Relaxed structures: Fm-3m Au(111) on R-3m B6P(0001)

13 cells of Au(111) on 3 of B6P(0001), with [3-41] along [1-100]; the film is strained by −1.3% and −1.3% in the plane and +1.8% along its normal. The learned potential PET-MAD placed the film on the substrate, for up to three pairs of terminations. DFT then relaxed up to 6 Å on each side of the interface, with the rest of the substrate held and the rest of the film rigid, and the same atoms of each slab alone.

The interface (Au65B180P30), relaxed in r2SCAN+rVV10:
275
Lattice="0 10.3443 0 -8.9584 -5.1722 0 0 0 43.2" pbc="T T F"
B -6.779 -0.464 6.527
B -5.162 -0.464 6.523
B -0.807 -0.464 6.527
B -5.973 0.937 6.53
B -0.001 0.937 6.53
B -8.148 4.709 6.523
B -3.793 4.708 6.527
B -2.175 4.709 6.523
B -2.987 6.109 6.53
P -2.987 1.721 6.683
P -5.973 6.893 6.683
P -0.001 6.893 6.683
B -7.486 -4.32 7.425
B -5.97 -1.703 7.42
B -7.446 0.851 7.427
B -4.499 0.852 7.425
B -1.473 0.851 7.427
B -8.956 3.469 7.42
B -2.984 3.469 7.42
B -4.46 6.023 7.427
B -1.513 6.024 7.425
B -7.398 -0.824 8.081
B -4.546 -0.824 8.08
B -1.426 -0.824 8.081
B -5.973 1.648 8.087
B -0.001 1.648 8.087
B -7.532 4.348 8.08
B -4.412 4.348 8.081
B -1.56 4.348 8.08
B -2.987 6.82 8.087
P -2.987 -1.723 8.632
P -5.973 3.45 8.632
P 0 3.45 8.632
B -5.971 -1.079 9.117
B -6.905 0.537 9.121
B -5.04 0.535 9.12
B -0.933 0.537 9.121
B -2.985 4.093 9.117
B -8.026 5.707 9.12
B -3.919 5.709 9.121
B -2.054 5.707 9.12
B 0.001 9.265 9.117
B -6.919 -3.995 10.284
B -5.973 -2.359 10.282
B -8.014 1.177 10.284
B -3.933 1.177 10.284
B -2.042 1.177 10.284
B -2.987 2.813 10.282
B -5.028 6.349 10.284
B -0.947 6.349 10.284
B -0.001 7.985 10.282
P -2.986 -1.725 10.859
P -5.972 3.447 10.859
P 0 3.447 10.859
B -7.367 -2.643 11.331
B -4.577 -2.643 11.331
B -2.986 0.114 11.331
B -7.564 2.529 11.331
B -4.381 2.529 11.331
B -1.591 2.529 11.331
B -5.972 5.286 11.331
B 0 5.286 11.331
B -1.395 7.702 11.331
B -7.367 -4.253 12.003
B -5.972 -1.837 12.003
B -7.564 0.919 12.003
B -4.381 0.919 12.003
B -1.591 0.919 12.003
B -2.986 3.335 12.003
B -4.577 6.091 12.003
B -1.395 6.091 12.003
B 0 8.507 12.003
P -5.972 0 12.517
P 0 0 12.517
P -2.986 5.172 12.517
B -6.91 -2.907 13.055
B -5.035 -2.907 13.055
B -2.986 0.642 13.055
B -8.021 2.265 13.055
B -3.924 2.265 13.055
B -2.049 2.265 13.055
B -5.972 5.814 13.055
B 0 5.814 13.055
B -0.938 7.438 13.055
B -8.021 -2.265 14.217
B -3.924 -2.265 14.217
B -2.986 -0.642 14.217
B -6.91 2.907 14.217
B -5.035 2.907 14.217
B -0.938 2.907 14.217
B -5.972 4.531 14.217
B 0 4.531 14.217
B -2.049 8.079 14.217
P -5.972 0 14.755
P 0 0 14.755
P -2.986 5.172 14.755
B -7.564 -0.919 15.268
B -4.381 -0.919 15.268
B -1.591 -0.919 15.268
B -5.972 1.838 15.268
B 0 1.837 15.268
B -7.367 4.253 15.268
B -4.577 4.253 15.268
B -1.395 4.253 15.268
B -2.986 7.01 15.268
B -7.564 -2.529 15.941
B -4.381 -2.529 15.941
B -2.986 -0.114 15.941
B -7.367 2.643 15.941
B -4.577 2.643 15.941
B -1.395 2.643 15.941
B -5.972 5.059 15.941
B 0 5.059 15.941
B -1.591 7.815 15.941
P -5.972 -3.448 16.455
P -2.986 1.724 16.455
P 0 6.896 16.455
B -8.021 -1.183 16.993
B -3.924 -1.183 16.993
B -2.049 -1.183 16.993
B -5.972 2.365 16.993
B 0 2.366 16.993
B -6.91 3.989 16.993
B -5.035 3.989 16.993
B -0.938 3.989 16.993
B -2.986 7.538 16.993
B -6.91 -0.541 18.155
B -5.035 -0.541 18.155
B -0.938 -0.541 18.155
B -5.972 1.083 18.155
B 0 1.083 18.155
B -8.021 4.631 18.155
B -3.924 4.631 18.155
B -2.049 4.631 18.155
B -2.986 6.255 18.155
P -5.972 -3.448 18.693
P -2.986 1.724 18.693
P 0 6.896 18.693
B -7.564 -4.367 19.206
B -5.972 -1.611 19.206
B -7.367 0.805 19.206
B -4.577 0.805 19.206
B -1.395 0.805 19.206
B -2.986 3.562 19.206
B -4.381 5.977 19.206
B -1.591 5.977 19.206
B 0 8.734 19.206
B -7.367 -0.805 19.879
B -4.577 -0.805 19.879
B -1.395 -0.805 19.879
B -5.972 1.611 19.879
B 0 1.611 19.879
B -7.564 4.367 19.879
B -4.381 4.367 19.879
B -1.591 4.367 19.879
B -2.986 6.783 19.879
P -5.972 3.448 20.387
P -0.002 3.448 20.387
P -2.985 8.62 20.375
B -5.971 -1.084 20.927
B -6.91 0.54 20.934
B -5.034 0.543 20.932
B -0.939 0.544 20.933
B -2.986 4.092 20.936
B -8.021 5.711 20.93
B -3.922 5.712 20.93
B -2.048 5.713 20.934
B 0 9.259 20.933
B -5.971 -2.373 22.084
B -8.02 1.179 22.11
B -3.924 1.19 22.102
B -2.05 1.192 22.103
B -2.99 2.815 22.113
B -6.904 6.351 22.09
B -5.033 6.35 22.094
B -0.939 6.35 22.111
B 0.001 7.975 22.105
P -2.984 -1.723 22.603
P -5.971 3.449 22.626
P -0.005 3.444 22.628
B -7.378 -2.638 23.132
B -2.984 0.1 23.136
B -5.965 5.272 23.146
B -4.562 7.705 23.126
B -7.548 2.54 23.157
B -4.398 2.536 23.161
B -1.585 2.537 23.166
B -0.003 5.265 23.163
B -1.412 7.709 23.151
B -7.385 -4.263 23.79
B -5.976 -1.808 23.775
B -7.539 0.904 23.811
B -4.41 0.903 23.798
B -1.567 0.902 23.805
B -2.998 3.358 23.829
B -4.545 6.076 23.803
B -1.43 6.073 23.818
B -0.002 8.544 23.802
P -8.951 -5.163 24.383
P -5.971 -0.008 24.397
P -2.99 5.168 24.431
B -6.834 -2.936 24.788
B -5.074 -2.925 24.812
B -2.985 0.675 24.829
B -8.1 2.226 24.805
B -3.87 2.203 24.833
B -2.121 2.215 24.833
B -5.966 5.892 24.813
B -0.002 5.902 24.813
B -0.881 7.411 24.813
Au -3.631 -1.369 25.754
Au -6.135 4.765 26.617
Au -7.593 -2.483 26.694
Au -1.316 2.964 26.663
Au -8.875 5.219 26.744
Au -5.918 -0.09 26.81
Au -8.868 0.091 26.833
Au -7.51 2.464 26.828
Au -4.616 2.548 26.805
Au -2.991 5.179 26.825
Au -1.46 7.833 26.831
Au -2.61 0.63 27.129
Au -4.956 7.146 27.112
Au -5.116 -1.607 29.341
Au -2.316 -0.984 29.327
Au -7.191 0.315 29.276
Au -4.429 1.104 29.329
Au -6.444 3.116 29.299
Au -3.708 3.883 29.281
Au -1 4.666 29.315
Au -3.035 6.65 29.255
Au -0.246 7.454 29.347
Au -7.87 -2.467 29.389
Au -1.627 1.887 29.38
Au -8.534 5.076 29.376
Au -5.805 5.882 29.392
Au -7.361 -4.093 31.764
Au -6.672 -1.308 31.764
Au -3.915 -0.512 31.764
Au -1.159 0.283 31.764
Au -8.739 0.681 31.764
Au -5.983 1.477 31.764
Au -3.226 2.272 31.764
Au -0.47 3.068 31.764
Au -8.05 3.466 31.764
Au -5.293 4.262 31.764
Au -2.537 5.058 31.764
Au -4.604 7.047 31.764
Au -1.848 7.843 31.764
Au -6.21 -2.901 34.184
Au -8.277 -0.912 34.184
Au -5.52 -0.116 34.184
Au -2.764 0.68 34.184
Au -0.007 1.475 34.184
Au -7.588 1.873 34.184
Au -4.831 2.669 34.184
Au -2.075 3.465 34.184
Au -6.899 4.658 34.184
Au -4.142 5.454 34.184
Au -1.386 6.25 34.184
Au -3.453 8.239 34.184
Au -0.697 9.035 34.184
Au -7.82 -2.502 36.665
Au -5.064 -1.707 36.665
Au -2.307 -0.911 36.665
Au -7.131 0.283 36.665
Au -4.375 1.078 36.665
Au -1.618 1.874 36.665
Au -6.442 3.068 36.665
Au -3.686 3.863 36.665
Au -0.929 4.659 36.665
Au -8.509 5.057 36.665
Au -5.753 5.853 36.665
Au -2.997 6.648 36.665
Au -0.24 7.444 36.665

The strained slab of Fm-3m Au(111) alone (Au65), relaxed in r2SCAN+rVV10:
65
Lattice="0 10.3443 0 -8.9584 -5.1722 0 0 0 23.04" pbc="T T F"
Au -6.258 -2.885 6.672
Au -8.326 -0.896 6.672
Au -5.569 -0.099 6.672
Au -2.813 0.696 6.671
Au -0.056 1.492 6.671
Au -7.637 1.89 6.672
Au -4.88 2.686 6.672
Au -2.124 3.481 6.671
Au -6.948 4.675 6.672
Au -4.191 5.471 6.672
Au -1.435 6.266 6.672
Au -3.502 8.256 6.672
Au -0.746 9.051 6.671
Au -7.861 -2.48 9.129
Au -5.104 -1.685 9.129
Au -2.348 -0.889 9.129
Au -7.171 0.305 9.129
Au -4.415 1.1 9.129
Au -1.659 1.896 9.129
Au -6.482 3.09 9.129
Au -3.726 3.886 9.129
Au -0.97 4.681 9.129
Au -8.55 5.079 9.129
Au -5.794 5.874 9.129
Au -3.037 6.67 9.129
Au -0.28 7.466 9.129
Au -7.398 -4.083 11.523
Au -6.709 -1.298 11.523
Au -3.952 -0.502 11.523
Au -1.196 0.294 11.523
Au -8.776 0.692 11.523
Au -6.019 1.487 11.523
Au -3.263 2.283 11.523
Au -0.507 3.079 11.523
Au -8.087 3.477 11.523
Au -5.33 4.272 11.523
Au -2.574 5.068 11.523
Au -4.641 7.057 11.523
Au -1.885 7.853 11.523
Au -6.246 -2.89 13.943
Au -8.314 -0.901 13.943
Au -5.557 -0.105 13.943
Au -2.801 0.69 13.943
Au -0.044 1.486 13.943
Au -7.625 1.884 13.943
Au -4.868 2.679 13.943
Au -2.112 3.475 13.943
Au -6.936 4.669 13.943
Au -4.179 5.465 13.943
Au -1.423 6.26 13.943
Au -3.49 8.249 13.943
Au -0.734 9.045 13.943
Au -7.857 -2.492 16.424
Au -5.101 -1.696 16.424
Au -2.344 -0.9 16.424
Au -7.168 0.293 16.424
Au -4.412 1.089 16.424
Au -1.655 1.885 16.424
Au -6.479 3.078 16.424
Au -3.723 3.874 16.424
Au -0.966 4.67 16.424
Au -8.546 5.067 16.424
Au -5.79 5.863 16.424
Au -3.034 6.659 16.424
Au -0.277 7.455 16.424
